Relaxed point defects in RuV5Ni2 (P4/mmm)

Each is one defect in a periodic cell, named by the atoms that it adds and removes. Nearby atoms may have rearranged, and its site needn't be the most stable one. Unless it was free, the lattice is the bulk crystal's, which may come from another functional.

One V vacancy (Ni32Ru16V79, net moment 4.9 μB), relaxed in r2SCAN:
127
Lattice="5.9442 5.9442 0 11.8885 0 0 23.7769 0 -23.1154" pbc="T T T"
Ru 23.777 0 -23.093
Ru 26.748 0 -23.095
Ru 29.721 0 -23.099
Ru 32.694 0 -23.095
Ru 26.749 2.972 -23.086
Ru 29.721 2.973 -23.095
Ru 32.693 2.972 -23.086
Ru 35.665 2.972 -23.095
V 25.257 1.48 -21.571
V 28.23 1.491 -21.576
V 31.212 1.491 -21.576
V 34.185 1.48 -21.571
V 28.241 4.464 -21.571
V 31.202 4.464 -21.571
V 34.174 4.453 -21.576
V 37.157 4.453 -21.576
V 20.822 0 -20.108
V 23.777 0 -20.094
V 26.732 0 -20.108
V 29.721 0 -20.138
V 23.777 2.955 -20.108
V 26.749 2.972 -20.064
V 29.721 2.989 -20.108
V 32.693 2.972 -20.064
Ni 22.351 1.426 -18.687
Ni 25.203 1.426 -18.687
Ni 28.251 1.47 -18.735
Ni 31.191 1.47 -18.735
Ni 25.247 4.474 -18.735
Ni 28.295 4.518 -18.687
Ni 31.147 4.518 -18.687
Ni 34.195 4.474 -18.735
V 17.833 0 -17.337
V 20.788 0 -17.337
V 26.766 0 -17.337
V 20.805 2.972 -17.337
V 23.777 2.989 -17.337
V 26.749 2.972 -17.337
V 29.721 2.955 -17.337
Ni 22.351 1.426 -15.986
Ni 25.203 1.426 -15.986
Ni 28.295 4.518 -15.986
Ni 31.147 4.518 -15.986
Ni 19.303 1.47 -15.938
Ni 28.251 1.47 -15.938
Ni 22.307 4.474 -15.938
Ni 25.247 4.474 -15.938
V 20.822 0 -14.565
V 23.777 0 -14.579
V 26.732 0 -14.565
V 20.805 2.972 -14.609
V 23.777 2.955 -14.565
V 26.749 2.972 -14.609
V 29.721 2.989 -14.565
V 17.833 0 -14.535
V 16.342 1.491 -13.098
V 19.324 1.491 -13.098
V 22.296 1.48 -13.102
V 25.257 1.48 -13.102
V 19.313 4.464 -13.102
V 22.286 4.453 -13.098
V 25.268 4.453 -13.098
V 28.241 4.464 -13.102
Ru 14.86 0 -11.578
Ru 17.833 0 -11.574
Ru 20.805 0 -11.578
Ru 23.777 0 -11.58
Ru 17.833 2.973 -11.578
Ru 20.805 2.972 -11.587
Ru 23.777 2.972 -11.578
Ru 26.749 2.972 -11.587
V 13.375 1.486 -10.056
V 16.347 1.486 -10.056
V 19.318 1.486 -10.056
V 22.291 1.486 -10.056
V 16.346 4.458 -10.056
V 19.319 4.458 -10.056
V 22.291 4.459 -10.056
V 25.262 4.459 -10.056
V 8.917 0 -8.588
V 11.888 0 -8.591
V 14.86 0 -8.588
V 17.833 0 -8.587
V 11.888 2.972 -8.588
V 14.861 2.972 -8.594
V 17.833 2.972 -8.588
V 20.805 2.972 -8.594
Ni 10.402 1.487 -7.189
Ni 13.375 1.487 -7.189
Ni 16.345 1.487 -7.189
Ni 19.32 1.487 -7.189
Ni 13.376 4.457 -7.189
Ni 16.346 4.458 -7.189
Ni 19.319 4.458 -7.189
Ni 22.29 4.457 -7.189
V 5.944 0 -5.779
V 8.916 0 -5.779
V 11.888 0 -5.779
V 14.861 0 -5.779
V 8.916 2.972 -5.779
V 11.888 2.972 -5.779
V 14.861 2.972 -5.779
V 17.833 2.972 -5.779
Ni 7.431 1.487 -4.368
Ni 10.402 1.487 -4.369
Ni 13.375 1.487 -4.369
Ni 16.345 1.487 -4.368
Ni 10.401 4.457 -4.368
Ni 13.376 4.457 -4.368
Ni 16.346 4.458 -4.369
Ni 19.319 4.458 -4.369
V 5.944 0 -2.971
V 8.917 0 -2.969
V 11.888 0 -2.967
V 14.86 0 -2.969
V 8.916 2.972 -2.964
V 11.888 2.972 -2.969
V 14.861 2.972 -2.964
V 17.833 2.972 -2.969
V 4.459 1.486 -1.502
V 7.43 1.486 -1.502
V 10.402 1.486 -1.501
V 13.375 1.486 -1.501
V 7.43 4.458 -1.501
V 10.403 4.459 -1.502
V 13.374 4.459 -1.502
V 16.346 4.458 -1.501

One Ni vacancy (Ni31Ru16V80, net moment 2 μB), relaxed in r2SCAN:
127
Lattice="5.9442 5.9442 0 11.8885 0 0 23.7769 0 -23.1154" pbc="T T T"
Ru 26.751 2.974 -23.105
Ru 29.719 2.974 -23.106
Ru 32.695 2.974 -23.106
Ru 35.664 2.974 -23.105
Ru 29.719 5.943 -23.105
Ru 32.695 5.943 -23.105
Ru 35.663 5.942 -23.106
Ru 38.64 5.942 -23.106
V 25.263 1.486 -21.645
V 28.23 1.486 -21.584
V 31.207 1.486 -21.59
V 34.184 1.486 -21.584
V 28.235 4.458 -21.576
V 31.207 4.463 -21.584
V 34.179 4.458 -21.576
V 37.151 4.453 -21.584
V 23.842 0.065 -20.069
V 26.684 0.065 -20.069
V 23.842 2.907 -20.069
V 26.684 2.907 -20.069
V 29.701 2.992 -20.149
V 32.713 2.992 -20.149
V 26.769 5.925 -20.149
V 35.646 5.925 -20.149
Ni 22.207 1.486 -18.739
Ni 28.319 1.486 -18.739
Ni 31.207 1.486 -18.736
Ni 31.207 4.375 -18.739
Ni 25.263 4.542 -18.739
Ni 28.235 4.458 -18.72
Ni 34.179 4.458 -18.72
V 23.857 0.08 -17.416
V 26.669 0.08 -17.416
V 23.857 2.892 -17.416
V 26.669 2.892 -17.416
V 20.808 2.975 -17.308
V 29.718 2.975 -17.308
V 23.774 5.941 -17.308
V 26.752 5.941 -17.308
Ni 22.321 1.486 -15.951
Ni 28.205 1.486 -15.951
Ni 25.263 4.428 -15.951
Ni 22.291 4.458 -15.984
Ni 28.235 4.458 -15.984
Ni 31.207 4.488 -15.951
Ni 19.319 1.486 -15.931
Ni 25.263 1.486 -15.839
V 17.833 0 -14.553
V 20.804 0 -14.553
V 20.804 2.972 -14.553
V 29.722 2.972 -14.553
V 23.764 2.985 -14.543
V 26.762 2.985 -14.543
V 29.708 5.931 -14.543
V 32.706 5.931 -14.543
V 16.343 1.486 -13.085
V 19.319 1.486 -13.081
V 22.294 1.486 -13.085
V 25.263 1.486 -13.067
V 19.319 4.461 -13.085
V 22.291 4.458 -13.086
V 25.263 4.455 -13.085
V 28.235 4.458 -13.086
Ru 17.833 0 -11.564
Ru 20.805 0 -11.564
Ru 17.833 2.972 -11.564
Ru 20.805 2.972 -11.564
Ru 23.776 2.973 -11.562
Ru 26.75 2.973 -11.562
Ru 20.805 5.944 -11.562
Ru 29.721 5.944 -11.562
V 13.375 1.486 -10.041
V 16.347 1.486 -10.044
V 19.319 1.486 -10.044
V 22.29 1.486 -10.044
V 16.347 4.458 -10.043
V 19.319 4.457 -10.044
V 22.291 4.458 -10.043
V 25.263 4.459 -10.044
V 8.916 0 -8.579
V 11.888 0 -8.578
V 14.861 0 -8.578
V 17.833 0 -8.579
V 11.888 2.972 -8.578
V 14.861 2.972 -8.578
V 17.833 2.972 -8.579
V 20.805 2.972 -8.579
Ni 10.402 1.486 -7.183
Ni 13.375 1.486 -7.183
Ni 16.347 1.486 -7.183
Ni 19.319 1.486 -7.183
Ni 13.375 4.458 -7.183
Ni 16.347 4.458 -7.183
Ni 19.319 4.458 -7.183
Ni 22.291 4.458 -7.183
V 5.944 0 -5.777
V 8.916 0 -5.777
V 11.888 0 -5.778
V 14.861 0 -5.778
V 8.916 2.972 -5.777
V 11.888 2.972 -5.778
V 14.861 2.972 -5.778
V 17.833 2.972 -5.777
Ni 7.43 1.486 -4.372
Ni 10.404 1.486 -4.372
Ni 13.375 1.486 -4.376
Ni 16.345 1.486 -4.372
Ni 10.402 4.458 -4.373
Ni 13.375 4.457 -4.372
Ni 16.347 4.458 -4.373
Ni 19.319 4.46 -4.372
V 5.944 0 -2.977
V 8.916 0 -2.977
V 11.888 -0.001 -2.974
V 14.861 -0.001 -2.974
V 8.916 2.972 -2.977
V 11.888 2.973 -2.974
V 14.861 2.973 -2.974
V 17.833 2.972 -2.977
V 4.459 1.486 -1.512
V 7.43 1.486 -1.506
V 10.401 1.486 -1.512
V 13.375 1.486 -1.527
V 7.43 4.457 -1.512
V 10.402 4.458 -1.51
V 13.375 4.459 -1.512
V 16.347 4.458 -1.51

One Ru vacancy (Ni32Ru15V80), relaxed in r2SCAN:
127
Lattice="5.9442 5.9442 0 11.8885 0 0 23.7769 0 -23.1154" pbc="T T T"
V 25.215 1.438 -21.645
V 34.227 1.438 -21.645
V 28.23 1.491 -21.594
V 31.212 1.491 -21.594
V 28.283 4.506 -21.645
V 31.16 4.506 -21.645
V 34.175 4.454 -21.594
V 37.156 4.454 -21.594
V 20.818 0 -20.151
V 26.736 0 -20.151
V 23.777 2.959 -20.151
V 26.749 2.972 -20.17
V 29.721 2.985 -20.151
V 32.693 2.972 -20.17
V 23.777 0 -20.074
V 29.721 0 -20.13
Ni 28.224 1.497 -18.754
Ni 31.218 1.497 -18.754
Ni 25.274 4.447 -18.754
Ni 34.168 4.447 -18.754
Ni 22.271 1.506 -18.741
Ni 25.283 1.506 -18.741
Ni 28.215 4.438 -18.741
Ni 31.228 4.438 -18.741
V 23.777 0 -17.351
V 29.721 0 -17.359
V 20.802 0 -17.344
V 26.751 0 -17.344
V 20.805 2.972 -17.322
V 23.777 2.975 -17.344
V 26.749 2.972 -17.322
V 29.721 2.97 -17.344
Ni 19.312 1.479 -15.936
Ni 22.297 1.48 -15.937
Ni 25.257 1.48 -15.937
Ni 28.242 1.479 -15.936
Ni 22.298 4.465 -15.936
Ni 25.256 4.465 -15.936
Ni 28.241 4.465 -15.937
Ni 31.201 4.465 -15.937
V 17.833 0 -14.537
V 20.805 0 -14.543
V 23.777 0 -14.537
V 26.749 0 -14.543
V 20.805 2.972 -14.546
V 23.777 2.972 -14.543
V 26.749 2.972 -14.546
V 29.721 2.973 -14.543
V 16.347 1.486 -13.077
V 19.319 1.486 -13.077
V 22.291 1.486 -13.077
V 25.263 1.486 -13.077
V 19.319 4.458 -13.077
V 22.291 4.458 -13.077
V 25.263 4.458 -13.077
V 28.235 4.458 -13.077
Ru 11.888 0 -11.558
Ru 14.861 0 -11.558
Ru 17.833 0 -11.558
Ru 20.805 0 -11.558
Ru 14.861 2.972 -11.558
Ru 17.833 2.972 -11.558
Ru 20.805 2.972 -11.558
Ru 23.777 2.972 -11.558
V 13.375 1.486 -10.038
V 16.347 1.486 -10.038
V 19.319 1.486 -10.038
V 22.291 1.486 -10.038
V 16.347 4.458 -10.038
V 19.319 4.458 -10.038
V 22.291 4.458 -10.038
V 25.263 4.458 -10.038
V 8.917 0 -8.572
V 11.888 0 -8.578
V 14.86 0 -8.572
V 17.833 0 -8.578
V 11.888 2.972 -8.572
V 14.861 2.972 -8.569
V 17.833 2.973 -8.572
V 20.805 2.972 -8.569
Ni 10.409 1.48 -7.178
Ni 13.368 1.48 -7.178
Ni 16.354 1.479 -7.179
Ni 19.312 1.479 -7.179
Ni 13.367 4.465 -7.179
Ni 16.353 4.465 -7.178
Ni 19.312 4.465 -7.178
Ni 22.298 4.465 -7.179
V 5.944 0 -5.756
V 8.914 0 -5.771
V 11.888 0 -5.764
V 14.863 0 -5.771
V 11.888 2.975 -5.771
V 14.861 2.972 -5.793
V 17.833 2.97 -5.771
V 20.805 2.972 -5.793
Ni 7.441 1.497 -4.362
Ni 10.382 1.506 -4.375
Ni 13.395 1.506 -4.375
Ni 16.336 1.497 -4.362
Ni 10.392 4.447 -4.362
Ni 13.385 4.447 -4.362
Ni 16.326 4.438 -4.375
Ni 19.339 4.438 -4.375
V 5.944 0 -2.985
V 8.929 0 -2.964
V 11.888 0 -3.042
V 14.848 0 -2.964
V 11.888 2.959 -2.964
V 17.833 2.985 -2.964
V 8.916 2.972 -2.945
V 14.861 2.972 -2.945
V 10.45 1.438 -1.471
V 13.327 1.438 -1.471
V 4.454 1.491 -1.521
V 7.435 1.491 -1.521
V 7.383 4.506 -1.471
V 10.398 4.454 -1.521
V 13.379 4.454 -1.521
V 16.394 4.506 -1.471
Ru 2.985 0 0
Ru 5.944 0 0
Ru 8.904 0 0
Ru 2.972 2.972 0
Ru 5.944 2.959 0
Ru 8.916 2.972 0
Ru 11.888 2.985 0
